Relaxed point defects in RhTc2O6 (P42/mnm)

Each is one defect in a periodic cell, named by the atoms that it adds and removes. Nearby atoms may have rearranged, and its site needn't be the most stable one. Unless it was free, the lattice is the bulk crystal's, which may come from another functional.

One O vacancy (O47Rh8Tc16, net moment 0.1 μB), relaxed in r2SCAN:
71
Lattice="9.1894 0 0 0 -9.1894 0 -4.5947 0 -9.1947" pbc="T T T"
Tc 2.304 -6.892 -7.684
Tc -2.296 -2.29 -7.68
Tc 2.293 -2.3 -7.699
O -0.935 -8.311 -7.609
O 3.746 -8.245 -7.609
Tc -2.293 -6.89 -7.639
O -3.716 -5.536 -7.607
O 0.904 -5.503 -7.632
O -0.909 -3.692 -7.633
O 3.672 -3.692 -7.639
O 0.907 -0.916 -7.641
O -3.646 -0.845 -7.61
O 1.384 -7.813 -6.168
O -1.391 -5.987 -6.196
O 3.189 -5.966 -6.156
O 1.389 -3.202 -6.165
O 5.97 -3.209 -6.169
O -1.369 -1.408 -6.155
O 3.203 -1.395 -6.172
Tc 0.004 -4.589 -6.145
Tc 4.579 -4.593 -6.139
Tc 0.005 -0.014 -6.139
Tc 4.577 -0.019 -6.113
Rh -2.343 -6.937 -4.762
O -0.916 -8.325 -4.65
O 3.705 -8.28 -4.602
Rh 2.284 -6.887 -4.604
O 0.87 -5.481 -4.602
O 5.459 -5.51 -4.65
O -0.889 -3.727 -4.602
O 3.706 -3.703 -4.604
Rh -2.293 -2.312 -4.604
Rh 2.3 -2.296 -4.601
O 0.896 -0.888 -4.604
O 5.506 -0.888 -4.603
Tc -0.009 -9.185 -3.091
Tc 4.604 -9.179 -3.085
O 5.989 -7.794 -3.092
Tc -0.008 -4.605 -3.064
Tc 4.595 -4.608 -3.089
O 1.38 -7.787 -3.026
O 3.193 -5.988 -3.031
O 1.394 -3.198 -3.034
O 5.994 -3.215 -3.023
O -1.39 -1.403 -3.034
O 3.206 -1.391 -3.028
O -1.362 -5.959 -2.924
O 3.687 -8.274 -1.566
O 8.267 -8.288 -1.572
Tc 6.889 -6.897 -1.579
O 0.931 -5.498 -1.55
O 5.494 -5.523 -1.571
O 3.682 -3.691 -1.573
Tc 2.295 -2.298 -1.55
O 0.909 -0.904 -1.573
O 5.514 -0.901 -1.565
Tc 2.295 -6.894 -1.533
O 8.291 -3.664 -1.55
Tc 6.899 -2.292 -1.543
Rh 0.012 -9.175 -0.007
Rh 4.595 -9.188 -0.008
O 1.413 -7.777 0
O 6.013 -7.782 -0.013
O 3.184 -6.014 -0.003
O 7.771 -6.015 -0.02
Rh 4.589 -4.603 -0.007
Rh 9.185 -4.602 -0.003
O 1.404 -3.177 -0.009
O 5.996 -3.19 -0.007
O 3.186 -1.413 -0.021
O 7.787 -1.398 -0.007
